Relaxed point defects in CdBe2Se3 (Fdd2)

Each is one defect in a periodic cell, named by the atoms that it adds and removes. Nearby atoms may have rearranged, and its site needn't be the most stable one. Unless it was free, the lattice is the bulk crystal's, which may come from another functional.

One interstitial H atom (Be24Cd12HSe36, charge +1), loosely relaxed in r2SCAN:
73
Lattice="0 0 -10.769 0 11.6902 -5.3845 11.7266 0 -5.3845" pbc="T T T"
Cd 9.646 9.802 -18.835
Se 9.993 7.599 -17.526
Se 5.907 11.381 -17.346
Cd 7.769 7.68 -16.147
Be 3.92 7.85 -16.146
Se 8.048 1.922 -14.959
Se 3.718 9.793 -14.955
Se 11.514 9.781 -14.98
Se 11.536 1.833 -14.83
Se 8.049 9.936 -14.846
Se 7.782 5.524 -14.668
Se 3.947 6.172 -14.657
Se 0.272 10.118 -14.749
Be 9.786 1.998 -13.494
Be 9.733 5.831 -13.511
Be 2.005 5.861 -13.46
Be 9.788 9.736 -13.507
Cd 5.917 1.84 -13.449
Be 5.868 5.852 -13.449
Be 2.066 9.737 -13.414
Cd 5.856 9.885 -13.446
Se 2.193 3.947 -12.269
Se 9.994 3.933 -12.267
Se 1.74 7.786 -12.281
Se 9.483 7.778 -12.315
Se 5.653 4.092 -12.144
Se 6.063 7.623 -12.15
Se 9.783 0.293 -12.005
Se 9.833 11.383 -11.952
Se 2.018 11.411 -11.945
Cd 11.615 7.105 -11.116
Be 3.944 0.025 -10.772
Be 7.842 0.004 -10.777
Be 0.027 0.146 -10.81
Be 3.932 3.867 -10.787
Cd 7.854 4.03 -10.766
Cd 0.051 4.066 -10.793
Cd 3.865 7.684 -10.757
Be 7.775 7.833 -10.782
Be 0.004 7.851 -10.795
Be 0.017 11.689 -10.789
Se 4.153 1.934 -9.576
Se 7.576 9.78 -9.603
Se 7.626 1.77 -9.473
Se 4.13 9.94 -9.453
Se 3.89 5.543 -9.262
Se 0.031 6.184 -9.266
Se 7.842 6.171 -9.267
Se 11.708 5.45 -9.201
Cd 9.816 1.832 -8.083
Cd 2.029 1.865 -8.071
Be 5.899 2 -8.11
Be 9.743 5.835 -8.056
Be 1.975 5.861 -8.077
Be 5.865 5.854 -8.077
Be 5.848 9.71 -8.092
Cd 1.913 9.925 -8.106
Se 6.095 3.934 -6.896
Se 5.634 7.775 -6.881
Se 9.556 4.072 -6.756
Se 2.18 7.67 -6.761
Se 1.743 4.107 -6.747
Se 5.866 0.337 -6.578
Be 3.951 0.028 -5.364
Be 7.834 0.021 -5.396
Be 0.015 3.802 -5.396
Be 7.824 3.847 -5.411
Cd 3.97 4.033 -5.391
H 0.616 9.061 -4.984
Se 0.233 1.893 -4.194
Se 3.717 1.793 -4.071
Be 1.988 2.013 -2.728
Se 1.959 0.351 -1.197

One interstitial H atom (Be24Cd12HSe36, charge -1), loosely relaxed in r2SCAN:
73
Lattice="0 0 -10.769 0 11.6902 -5.3845 11.7266 0 -5.3845" pbc="T T T"
Cd 9.714 9.945 -18.771
Se 10 7.633 -17.537
Se 5.832 11.377 -17.345
Cd 7.809 7.699 -16.145
Be 3.927 7.82 -16.147
Se 7.994 1.947 -15.002
Se 3.693 9.762 -14.96
Se 11.532 9.712 -14.923
Se 8.049 9.96 -14.867
Se 11.469 1.782 -14.836
Se 0.199 9.939 -14.792
Se 7.804 5.554 -14.664
Se 3.972 6.172 -14.621
Be 9.697 1.987 -13.496
Be 9.784 5.861 -13.476
Be 1.961 9.685 -13.482
Be 9.771 9.713 -13.494
Cd 5.849 9.836 -13.498
Cd 5.898 1.837 -13.431
Be 1.988 5.847 -13.385
Be 5.894 5.844 -13.439
Se 9.989 3.966 -12.288
Se 1.742 7.788 -12.253
Se 9.556 7.781 -12.269
Se 2.235 3.997 -12.229
Se 5.67 4.089 -12.13
Se 6.084 7.617 -12.137
Se 9.581 0.392 -12.006
Se 2.157 11.365 -12.009
Se 9.818 11.378 -11.962
Be 3.892 0.007 -10.771
Be 7.771 0.051 -10.821
Be 3.904 3.918 -10.789
Cd 0.106 4.011 -10.803
Cd 7.88 4.042 -10.761
Cd 3.876 7.682 -10.755
Be 0 7.828 -10.78
Be 7.815 7.858 -10.786
Be 4.057 11.682 -10.808
Be 0.001 0.003 -10.733
Cd 11.659 7.7 -10.718
Be 0.752 11.634 -10.269
Se 4.112 1.937 -9.567
Se 7.609 9.784 -9.575
Se 7.582 1.8 -9.459
Se 4.138 9.917 -9.438
Se 11.713 5.551 -9.252
Se 0.034 6.152 -9.267
Se 7.856 6.184 -9.264
H 1.778 11.664 -9.297
Se 3.913 5.562 -9.237
Cd 1.948 1.812 -8.095
Cd 9.779 1.829 -8.066
Be 5.864 2.01 -8.112
Be 1.963 5.826 -8.064
Be 5.877 5.862 -8.069
Be 9.787 5.858 -8.062
Be 5.857 9.697 -8.102
Cd 1.938 9.749 -7.964
Se 6.079 3.947 -6.881
Se 5.661 7.771 -6.863
Se 1.743 4.058 -6.778
Se 9.573 4.091 -6.755
Se 2.173 7.526 -6.682
Se 5.923 0.294 -6.627
Be 7.845 0.005 -5.404
Be 0.004 3.918 -5.438
Be 7.829 3.875 -5.423
Cd 3.932 4.062 -5.375
Se 0.11 1.993 -4.274
Se 3.769 1.769 -4.154
Be 1.88 1.222 -3.21
Se 1.916 0.28 -1.146

One interstitial H atom (Be24Cd12HSe36, atomic moments summing to 0.6 μB), loosely relaxed in r2SCAN:
73
Lattice="0 0 -10.769 0 11.6902 -5.3845 11.7266 0 -5.3845" pbc="T T T"
Cd 9.682 9.881 -18.806
Se 10.006 7.61 -17.569
Se 5.919 11.376 -17.352
Cd 7.807 7.677 -16.162
Se 8.062 1.912 -14.975
Se 3.693 9.776 -14.978
Se 11.522 9.778 -14.985
Se 11.53 1.925 -14.875
Se 8.05 9.937 -14.853
Se 7.786 5.52 -14.69
Se 3.952 6.167 -14.676
Se 0.264 10.354 -14.558
Cd 5.945 1.83 -13.45
Be 9.803 2.026 -13.499
Be 1.986 5.844 -13.497
Be 5.872 5.847 -13.467
Be 9.756 5.835 -13.526
Be 9.785 9.698 -13.506
Cd 5.835 9.873 -13.478
Be 2.037 9.765 -13.418
Se 9.489 7.74 -12.366
Se 2.214 3.943 -12.279
Se 10.008 3.946 -12.278
Se 1.738 7.781 -12.31
Se 5.677 4.082 -12.154
Se 6.058 7.62 -12.162
Se 9.762 0.363 -11.955
Se 2.073 11.418 -11.898
Se 9.852 11.357 -11.946
Cd 11.633 7.361 -10.948
Be 3.938 0.003 -10.786
Be 7.839 0.024 -10.76
Be 0.041 0.146 -10.761
Be 3.95 3.855 -10.8
Cd 7.877 4.02 -10.773
Cd 0.048 4.126 -10.841
Cd 3.855 7.686 -10.773
Be 7.806 7.83 -10.828
Be 0.008 7.854 -10.821
Be 7.857 11.686 -10.788
Se 4.151 1.913 -9.587
Se 7.61 9.765 -9.596
Se 7.622 1.78 -9.45
Se 4.137 9.927 -9.436
Se 3.908 5.534 -9.292
Se 0.043 6.201 -9.286
Se 7.856 6.174 -9.295
Se 11.719 5.423 -9.243
Cd 2.003 1.816 -8.088
Cd 9.836 1.805 -8.074
Be 5.889 1.994 -8.104
Be 1.988 5.841 -8.097
Be 5.881 5.846 -8.102
Be 9.774 5.831 -8.1
Be 5.871 9.691 -8.101
Cd 1.91 9.868 -8.07
Se 6.09 3.931 -6.9
Se 5.667 7.758 -6.89
Se 1.752 4.075 -6.78
Se 9.547 4.073 -6.79
Se 2.2 7.604 -6.799
Se 5.878 0.32 -6.58
Be 0.032 0.001 -5.393
Be 0.033 3.812 -5.414
Be 7.829 3.845 -5.427
Cd 3.954 4.027 -5.404
Be 3.913 7.832 -5.424
Be 3.978 0.024 -5.334
H -0.001 8.862 -4.621
Se 0.252 1.89 -4.193
Se 3.741 1.797 -4.056
Be 1.999 2.002 -2.722
Se 1.957 0.334 -1.202

One interstitial Cl atom (Be24Cd12ClSe36, charge -1), loosely relaxed in r2SCAN:
73
Lattice="0 0 -10.769 0 11.6902 -5.3845 11.7266 0 -5.3845" pbc="T T T"
Cd 9.787 9.87 -18.932
Se 9.997 7.628 -17.584
Se 6.246 11.33 -17.285
Cd 7.814 7.697 -16.181
Be 11.702 7.898 -16.21
Be 3.928 7.837 -16.134
Be 8.049 11.682 -16.099
Be 4.493 11.573 -15.896
Se 11.473 9.81 -15.017
Se 7.984 1.931 -14.903
Se 0.294 10.019 -14.914
Se 11.499 1.824 -14.806
Se 3.865 9.689 -14.804
Se 8.072 9.894 -14.808
Se 7.795 5.568 -14.672
Se 3.943 6.128 -14.657
Be 9.771 2.043 -13.481
Be 5.873 5.826 -13.451
Be 1.977 5.869 -13.456
Be 9.766 5.901 -13.514
Be 2.006 9.744 -13.499
Cd 5.815 1.751 -13.396
Be 9.734 9.697 -13.418
Cd 5.964 9.848 -13.298
Se 2.184 3.956 -12.261
Se 9.965 4.019 -12.349
Se 1.744 7.809 -12.284
Se 9.563 7.753 -12.241
Se 5.692 4.05 -12.143
Se 6.096 7.556 -12.093
Se 9.827 0.313 -12.028
Se 2.013 11.401 -11.982
Cl 3.167 0.115 -11.831
Se 9.432 11.272 -11.818
Be 3.979 3.852 -10.786
Cd 0.052 4.058 -10.754
Cd 11.721 7.736 -10.762
Cd 3.864 7.768 -10.755
Be 7.819 7.795 -10.752
Cd 7.9 3.972 -10.742
Be 7.64 11.64 -10.65
Se 4.299 1.946 -9.47
Se 7.539 9.694 -9.489
Se 7.729 1.749 -9.39
Se 4.095 9.965 -9.371
Se 3.938 5.581 -9.308
Se 7.87 6.123 -9.251
Se 0.047 6.239 -9.301
Cd 2.043 1.844 -8.128
Cd 9.97 1.764 -8.054
Be 5.887 5.844 -8.078
Be 9.809 5.827 -8.077
Be 2.016 5.976 -8.122
Be 5.98 2.027 -8.018
Be 5.867 9.662 -8.018
Cd 1.82 10.048 -8.016
Se 1.794 4.189 -6.908
Se 6.121 3.954 -6.841
Se 9.586 4.061 -6.767
Se 2.198 7.734 -6.768
Se 5.645 7.738 -6.849
Se 5.786 0.341 -6.499
Be 0.028 4.031 -5.625
Be 0.029 0.086 -5.481
Be 11.382 0.085 -5.387
Be 7.862 3.859 -5.386
Cd 3.916 3.995 -5.412
Be 3.872 0.024 -5.331
Se 0.188 2.159 -4.587
Se 3.621 1.8 -4.047
Se 0.012 5.578 -3.923
Be 1.727 2.171 -2.909
Se 0.527 0.66 -1.895

One interstitial Cl atom (Be24Cd12ClSe36, charge +1), loosely relaxed in r2SCAN:
73
Lattice="0 0 -10.769 0 11.6902 -5.3845 11.7266 0 -5.3845" pbc="T T T"
Cd 9.749 9.772 -18.84
Se 10.049 7.512 -17.569
Se 5.936 11.361 -17.333
Cd 11.657 4.091 -16.194
Be 4.003 7.898 -16.18
Be 11.696 11.588 -16.245
Cd 7.856 7.651 -16.149
Be 4.001 11.68 -16.149
Be 7.857 11.661 -16.136
Se 8.026 1.856 -14.962
Se 11.518 9.714 -14.982
Se 3.732 9.792 -14.965
Se 11.536 1.777 -14.911
Se 0.262 9.939 -14.791
Se 8.07 9.89 -14.836
Se 7.853 5.512 -14.651
Se 4.163 6.228 -14.675
Be 9.786 1.896 -13.567
Be 9.808 5.803 -13.49
Be 9.785 9.643 -13.481
Be 2.03 9.81 -13.473
Cd 5.865 9.854 -13.467
Cd 5.928 1.822 -13.401
Be 6.011 5.843 -13.394
Be 2.4 6.3 -13.431
Se 9.941 3.825 -12.389
Se 9.584 7.702 -12.249
Se 1.856 7.942 -12.207
Se 5.669 4.069 -12.111
Se 6.127 7.62 -12.132
Se 9.743 0.248 -12.014
Se 2.016 11.433 -11.962
Se 9.829 11.294 -11.938
Cl 2.488 3.451 -11.424
Be 11.616 3.688 -10.957
Cd 7.892 3.965 -10.762
Be 0.022 7.799 -10.796
Be 7.826 7.813 -10.766
Be 3.95 11.679 -10.752
Cd 3.987 7.649 -10.671
Be 7.848 11.623 -10.748
Be 4.185 3.767 -10.487
Se 11.231 5.429 -9.553
Se 7.624 9.722 -9.556
Se 7.659 1.734 -9.433
Se 4.281 1.798 -9.407
Se 4.148 9.924 -9.423
Se 7.731 6.12 -9.266
Se 0.094 6.154 -9.259
Se 3.945 5.535 -9.151
Cd 2.006 1.852 -8.125
Be 9.545 5.765 -8.06
Be 5.891 9.694 -8.086
Cd 1.921 9.755 -8.091
Cd 9.829 1.729 -8.033
Be 5.98 1.915 -7.99
Be 1.987 5.811 -8.017
Be 5.851 5.831 -7.988
Se 5.71 7.785 -6.86
Se 6.048 3.892 -6.8
Se 9.454 3.994 -6.777
Se 1.709 4.052 -6.731
Se 2.223 7.567 -6.696
Se 5.902 0.248 -6.516
Be 7.789 3.797 -5.365
Cd 0.009 7.77 -5.398
Be 0.02 11.663 -5.387
Cd 3.882 4.031 -5.322
Se 0.145 1.773 -4.287
Se 3.721 1.757 -4.047
Be 1.887 1.541 -2.978
Se 1.115 4.615 -2.664
Se 1.946 0.234 -1.222

One interstitial Cl atom (Be24Cd12ClSe36, atomic moments summing to 0.7 μB), loosely relaxed in r2SCAN:
73
Lattice="0 0 -10.769 0 11.6902 -5.3845 11.7266 0 -5.3845" pbc="T T T"
Cd 9.779 9.871 -18.897
Se 9.987 7.627 -17.568
Se 6.236 11.35 -17.292
Cd 7.795 7.702 -16.171
Be 11.701 7.873 -16.213
Be 3.941 7.853 -16.131
Be 4.454 11.588 -15.889
Se 11.452 9.805 -15.026
Se 7.996 1.946 -14.914
Se 0.284 10.006 -14.893
Se 11.496 1.836 -14.796
Se 3.836 9.719 -14.811
Se 8.061 9.909 -14.807
Se 7.797 5.572 -14.673
Se 3.948 6.149 -14.651
Be 9.767 2.051 -13.469
Be 5.88 5.835 -13.455
Be 1.972 5.874 -13.467
Be 9.761 5.897 -13.504
Be 1.995 9.742 -13.477
Be 9.744 9.681 -13.455
Cd 5.837 1.78 -13.41
Cd 5.945 9.854 -13.304
Se 2.178 3.956 -12.264
Se 9.954 4.012 -12.319
Se 1.739 7.8 -12.28
Se 9.563 7.77 -12.246
Se 5.674 4.063 -12.146
Se 6.101 7.567 -12.105
Cl 3.239 0.015 -11.998
Se 9.82 0.324 -12.012
Se 2.002 11.407 -11.967
Se 9.534 11.345 -11.898
Be 11.709 4.006 -10.936
Be 3.966 3.853 -10.788
Cd 3.874 7.717 -10.771
Cd 11.702 7.728 -10.758
Be 7.821 7.821 -10.764
Be 8.038 0.012 -10.702
Cd 7.87 4.002 -10.739
Cd 0.05 4.074 -10.748
Se 4.249 1.931 -9.5
Se 7.582 9.755 -9.543
Se 7.701 1.772 -9.397
Se 4.147 9.951 -9.432
Se 3.913 5.56 -9.285
Se 11.719 5.579 -9.294
Se 0.039 6.234 -9.28
Se 7.865 6.155 -9.255
Cd 1.862 9.838 -8.159
Cd 2.033 1.84 -8.108
Be 9.794 5.841 -8.076
Be 1.991 5.921 -8.091
Be 5.882 5.86 -8.081
Cd 9.924 1.811 -8.037
Be 5.951 2.037 -8.039
Be 5.897 9.687 -8.046
Se 6.113 3.964 -6.856
Se 5.646 7.766 -6.864
Se 1.756 4.139 -6.845
Se 9.582 4.078 -6.756
Se 2.196 7.674 -6.737
Se 5.796 0.359 -6.523
Be 0.02 0.056 -5.474
Be 7.848 3.87 -5.39
Cd 3.931 4.023 -5.41
Be 3.879 0.036 -5.342
Be 7.675 0.02 -5.315
Be 11.403 0.076 -5.317
Se 0.135 2.097 -4.46
Se 3.626 1.812 -4.055
Be 1.76 2.203 -2.903
Se 0.753 0.563 -1.773

One interstitial Cu atom (Be24Cd12CuSe36, charge -1), relaxed in r2SCAN:
73
Lattice="0 0 -10.769 0 11.6902 -5.3845 11.7266 0 -5.3845" pbc="T T T"
Cd 9.735 9.888 -18.877
Se 9.976 7.652 -17.56
Se 5.875 11.402 -17.323
Be 7.937 3.869 -16.188
Be 11.659 7.874 -16.173
Cd 7.814 7.674 -16.128
Be 11.679 11.683 -16.148
Se 7.977 1.918 -14.962
Se 3.664 9.76 -14.983
Se 11.482 9.804 -14.95
Se 0.211 9.856 -14.872
Se 11.342 1.619 -14.842
Se 8.012 9.928 -14.836
Se 3.98 6.216 -14.698
Se 7.775 5.536 -14.646
Se 11.596 6.311 -14.627
Be 1.948 5.834 -13.619
Cd 5.85 1.838 -13.456
Be 9.696 1.942 -13.486
Be 5.863 5.853 -13.451
Be 9.718 5.886 -13.473
Be 1.924 9.636 -13.5
Be 9.732 9.706 -13.485
Cd 5.798 9.843 -13.483
Se 2.204 3.929 -12.599
Se 9.99 3.921 -12.306
Se 1.702 7.714 -12.295
Se 9.508 7.792 -12.246
Se 5.633 4.08 -12.146
Se 6.086 7.616 -12.135
Se 9.771 11.371 -11.985
Se 9.704 0.297 -11.945
Se 1.97 11.276 -11.934
Be 3.771 3.92 -10.928
Cd 11.703 7.641 -10.854
Be 3.879 0.009 -10.756
Be 11.711 3.829 -10.802
Cd 7.855 4.024 -10.785
Cd 3.838 7.754 -10.835
Be 7.815 7.842 -10.756
Be 11.677 11.627 -10.771
Be 3.942 11.654 -10.781
Be 7.816 11.688 -10.779
Be 7.81 0.017 -10.728
Cd 0.574 3.977 -10.433
Se 7.582 9.785 -9.571
Se 4.174 1.87 -9.499
Se 7.667 1.792 -9.421
Se 4.119 9.931 -9.429
Se 11.677 5.539 -9.33
Se 4.124 5.696 -9.284
Se 7.936 6.146 -9.249
Cu 2.661 3.829 -9.033
Be 1.842 5.761 -8.204
Cd 1.783 1.652 -8.051
Be 5.927 1.979 -8.087
Be 6.003 5.893 -8.07
Be 5.863 9.72 -8.082
Cd 9.849 1.932 -7.969
Be 9.839 5.806 -8.004
Cd 1.891 9.86 -8.044
Se 6.181 3.942 -6.885
Se 5.7 7.802 -6.872
Se 2.189 7.564 -6.827
Se 1.801 4.053 -6.662
Se 5.859 0.287 -6.588
Se 9.807 4.113 -6.577
Be 3.917 7.843 -5.465
Cd 4.044 4.03 -5.351
Se 0.184 1.897 -4.224
Se 3.704 1.728 -4.147
Be 1.959 1.972 -2.826
Se 1.91 0.345 -1.193

One interstitial Cu atom (Be48Cd24CuSe72, charge +1), relaxed in r2SCAN:
145
Lattice="-7.8177 -11.6902 5.3845 -7.8177 11.6902 -5.3845 3.9089 -11.6902 -10.769" pbc="T T T"
Se -3.704 -1.797 -14.84
Be -5.854 -5.837 -13.453
Cd -5.918 -1.828 -13.452
Se -1.723 -7.759 -12.28
Se -2.18 -3.93 -12.275
Se -6.079 -7.602 -12.139
Se -5.646 -4.078 -12.146
Se -5.89 0.315 -11.965
Be -7.814 -7.836 -10.792
Be 0.014 -7.837 -10.796
Cd -3.85 -7.651 -10.775
Cd -7.864 -4.027 -10.777
Be -3.918 -3.853 -10.791
Be -3.911 -0.003 -10.783
Be -7.817 -11.691 -10.716
Be 3.797 -11.735 -10.713
Be -3.798 -11.648 -10.712
Se -8.048 -13.611 -9.582
Se -0.228 -13.603 -9.581
Se -7.588 -9.773 -9.579
Se 0.228 -9.773 -9.58
Se -4.136 -1.916 -9.585
Se -3.682 1.91 -9.583
Se -3.694 -13.453 -9.468
Se -11.943 -9.93 -9.466
Se -4.113 -9.897 -9.454
Se -7.601 -1.774 -9.468
Se -8.032 1.767 -9.466
Se -7.849 -6.166 -9.273
Se -0.03 -6.164 -9.278
Se -3.885 -5.525 -9.27
Be -5.862 -17.531 -8.074
Be -9.789 -13.682 -8.093
Be -1.967 -13.681 -8.101
Cd -5.904 -13.508 -8.08
Cd -9.733 -9.872 -8.078
Cd -1.899 -9.859 -8.065
Be -5.845 -9.702 -8.092
Be 1.964 -9.703 -8.1
Be -9.777 -5.848 -8.076
Be -5.865 -5.848 -8.094
Be -1.956 -5.844 -8.073
Be -5.876 -1.997 -8.108
Cd -9.813 -1.823 -8.103
Cd -1.996 -1.822 -8.092
Cd -5.823 1.816 -8.09
Be -5.87 5.834 -8.074
Se -1.731 -19.443 -6.897
Se -2.185 -15.615 -6.889
Se -5.636 -7.763 -6.895
Se 2.18 -7.763 -6.896
Se -6.093 -3.934 -6.894
Se -6.078 -19.301 -6.772
Se -5.649 -15.76 -6.775
Se -9.991 -7.618 -6.773
Se -2.17 -7.608 -6.766
Se -9.557 -4.07 -6.771
Se -1.747 -4.072 -6.774
Se -6.073 4.07 -6.77
Se -9.75 -12.009 -6.582
Se -1.93 -12.009 -6.584
Se -5.888 -11.376 -6.58
Se -5.838 -0.322 -6.587
Se -9.792 0.314 -6.589
Se -1.982 0.313 -6.585
Cd -11.79 -4.129 -5.452
Cd -3.874 -19.36 -5.392
Cd -7.858 -15.715 -5.395
Be -3.926 -15.545 -5.412
Be -7.82 -11.691 -5.383
Be -3.907 -11.691 -5.402
Be -0.002 -11.693 -5.383
Be -11.717 -7.854 -5.414
Be -3.897 -7.84 -5.414
Cd -7.777 -7.674 -5.4
Cd 0.043 -7.671 -5.395
Cd -3.957 -4.031 -5.398
Be -7.824 -3.868 -5.414
Be -0.026 -3.863 -5.418
Be -7.809 -0.011 -5.41
Be -3.911 -0.003 -5.384
Be -7.796 3.854 -5.416
Cd -3.861 4.024 -5.393
Cd -7.875 7.649 -5.392
Se -4.137 -13.606 -4.203
Se -3.682 -9.777 -4.201
Se -8.034 -1.925 -4.208
Se -0.249 -1.912 -4.214
Se -7.569 1.908 -4.213
Se -7.605 -13.462 -4.084
Se -8.034 -9.921 -4.081
Se -11.508 -1.812 -4.129
Se -3.702 -1.776 -4.084
Se -11.946 1.814 -4.13
Se -4.116 1.77 -4.082
Se -3.888 -17.222 -3.891
Se -11.752 -6.184 -3.877
Se -3.934 -6.166 -3.891
Se -7.79 -5.536 -3.89
Se 0.027 -5.529 -3.892
Se -7.842 5.519 -3.888
Be -5.874 -17.543 -2.718
Be -5.878 -13.682 -2.734
Cd -5.823 -9.87 -2.716
Be -9.759 -9.704 -2.722
Be -1.942 -9.704 -2.732
Be -9.763 -5.856 -2.709
Be -5.862 -5.849 -2.691
Be -1.953 -5.844 -2.72
Be -9.751 -2.041 -2.743
Be -1.984 -2.005 -2.724
Cd -13.79 -1.892 -2.709
Cd -5.903 -1.833 -2.695
Cd -1.917 1.831 -2.692
Cd -9.663 1.896 -2.707
Be -5.833 2 -2.722
Be -5.861 5.848 -2.707
Cu -11.725 0.008 -2.46
Se -6.11 -15.619 -1.518
Se -9.542 -7.764 -1.509
Se -1.71 -7.765 -1.519
Se -9.998 -3.937 -1.512
Se -2.185 -3.934 -1.507
Se -6.078 -7.626 -1.385
Se -13.467 -4.089 -1.374
Se -5.648 -4.08 -1.382
Se -5.845 -12.01 -1.206
Se -9.696 -0.346 -1.186
Se -1.954 -0.323 -1.207
Se -13.759 0.345 -1.186
Se -5.865 0.318 -1.206
Be -3.911 -11.691 -0.054
Cd -3.846 -7.561 -0.066
Be -7.827 -11.684 -0.026
Be -7.81 -7.829 -0.029
Cd -7.857 -4.019 -0.011
Be -11.734 -3.859 -0.024
Be -3.924 -3.844 -0.023
Be -3.909 0.002 -0.002
Se -7.604 -9.769 1.178
Se -7.844 -6.157 1.492
Se -11.699 -5.529 1.495
Se -3.882 -5.51 1.514
Be -5.887 -9.65 2.643
Be -5.875 -5.832 2.678

One interstitial Cu atom (Be48Cd24CuSe72, atomic moments summing to 0.5 μB), relaxed in r2SCAN:
145
Lattice="-7.8177 -11.6902 5.3845 -7.8177 11.6902 -5.3845 3.9089 -11.6902 -10.769" pbc="T T T"
Be -3.915 0.001 -16.133
Se -3.697 -1.759 -14.827
Be -1.87 -5.821 -13.458
Cd -5.913 -1.833 -13.463
Se -1.706 -7.755 -12.275
Se -2.153 -3.921 -12.256
Se -6.043 -7.634 -12.12
Se -5.64 -4.079 -12.147
Se -5.871 0.314 -11.97
Be -7.844 -11.724 -10.751
Be -7.83 -7.86 -10.803
Be 0.032 -7.83 -10.79
Cd -7.852 -4.032 -10.776
Be -3.908 -3.858 -10.794
Be -7.802 -0.017 -10.783
Be -3.897 -0.005 -10.784
Be -3.881 -11.709 -10.747
Cd -3.819 -7.671 -10.746
Se -8.046 -13.634 -9.563
Se -0.225 -13.585 -9.583
Se -7.593 -9.79 -9.59
Se 0.233 -9.765 -9.582
Se -4.136 -1.919 -9.584
Se -3.667 1.911 -9.592
Se -3.683 -13.478 -9.451
Se -11.937 -9.91 -9.462
Se -4.112 -9.934 -9.461
Se -7.602 -1.779 -9.469
Se -8.016 1.749 -9.498
Se -7.836 -6.178 -9.285
Se -0.009 -6.164 -9.265
Se -3.87 -5.523 -9.267
Be -5.839 -17.536 -8.067
Be -9.78 -13.686 -8.089
Be -1.96 -13.682 -8.093
Cd -5.898 -13.526 -8.08
Cd -9.731 -9.871 -8.084
Cd -1.899 -9.872 -8.078
Be -5.848 -9.709 -8.113
Be 1.974 -9.699 -8.103
Be -9.76 -5.852 -8.079
Be -5.858 -5.854 -8.101
Be -1.939 -5.841 -8.07
Be -5.881 -1.99 -8.107
Cd -9.806 -1.818 -8.078
Cd -1.995 -1.817 -8.092
Cd -5.814 1.812 -8.108
Be -5.84 5.844 -8.1
Se -1.723 -19.469 -6.911
Se -2.181 -15.61 -6.868
Se -5.638 -7.771 -6.908
Se 2.19 -7.767 -6.89
Se -6.092 -3.934 -6.906
Se -6.06 -19.304 -6.762
Se -5.635 -15.769 -6.758
Se -9.975 -7.619 -6.774
Se -2.16 -7.614 -6.775
Se -9.54 -4.082 -6.78
Se -1.726 -4.067 -6.778
Se -6.035 4.069 -6.802
Se -9.734 -12.005 -6.574
Se -1.927 -12.011 -6.578
Se -5.886 -11.379 -6.59
Se -5.857 -0.311 -6.582
Se -9.811 0.331 -6.589
Se -1.983 0.317 -6.59
Be -7.821 3.906 -5.541
Cd -7.862 7.774 -5.499
Cd -3.848 -19.354 -5.395
Cd -7.837 -15.715 -5.376
Be -3.912 -15.54 -5.398
Be -7.803 -11.683 -5.374
Be -3.913 -11.694 -5.403
Be -11.701 -7.846 -5.418
Be -3.897 -7.84 -5.432
Cd -7.767 -7.677 -5.395
Cd 0.05 -7.668 -5.39
Cd -11.757 -4.065 -5.416
Cd -3.948 -4.007 -5.419
Be -7.818 -3.875 -5.412
Be 0.009 -3.842 -5.433
Be -7.85 -0.01 -5.406
Be -3.917 0.008 -5.393
Cd -3.83 4.02 -5.402
Se -4.126 -13.605 -4.195
Se -3.694 -9.778 -4.225
Se -8.046 -1.932 -4.207
Se -0.223 -1.916 -4.201
Se -7.593 1.909 -4.174
Se -7.599 -13.456 -4.08
Se -7.996 -9.917 -4.062
Se -11.5 -1.824 -4.094
Se -3.696 -1.759 -4.096
Se -12.043 1.659 -4.076
Se -4.135 1.774 -4.084
Se -3.873 -17.222 -3.885
Se -11.721 -6.181 -3.893
Se -3.943 -6.154 -3.928
Se -7.764 -5.549 -3.882
Se 0.056 -5.505 -3.921
Se -7.708 5.676 -3.937
Cu -9.203 3.839 -3.726
Be -1.94 -9.709 -2.786
Be -1.952 -5.836 -2.795
Be -5.849 -17.541 -2.704
Be -5.872 -13.677 -2.732
Cd -5.792 -9.822 -2.657
Be -9.74 -9.703 -2.727
Be -9.74 -5.874 -2.712
Be -5.832 -5.872 -2.659
Be -9.781 -2.049 -2.728
Be -1.975 -1.986 -2.731
Cd -13.707 -1.821 -2.72
Cd -5.904 -1.806 -2.716
Cd -9.873 1.602 -2.66
Cd -1.933 1.822 -2.692
Be -5.844 1.993 -2.706
Be -9.834 5.877 -2.713
Se -1.697 -7.75 -1.689
Se -6.073 -15.615 -1.523
Se -9.492 -7.775 -1.506
Se -9.985 -3.966 -1.51
Se -2.207 -3.932 -1.543
Se -13.435 -4.077 -1.412
Se -5.655 -4.058 -1.406
Se -5.924 -7.601 -1.28
Se -5.852 -12.015 -1.215
Se -1.929 -0.322 -1.191
Se -13.72 0.292 -1.175
Se -5.878 0.318 -1.189
Se -9.747 -0.426 -1.132
Be -7.825 -11.695 -0.019
Be -3.936 -11.75 -0.013
Be -7.736 -7.834 -0.03
Cd -7.846 -4.035 -0.01
Be -11.726 -3.865 -0.033
Be -3.949 -3.822 -0.035
Be -3.901 0.01 -0.007
Cd -3.612 -7.7 0.159
Se -7.624 -9.779 1.184
Se -7.834 -6.166 1.505
Se -11.659 -5.53 1.491
Se -3.949 -5.432 1.515
Be -5.904 -9.743 2.672
Be -5.879 -5.826 2.685
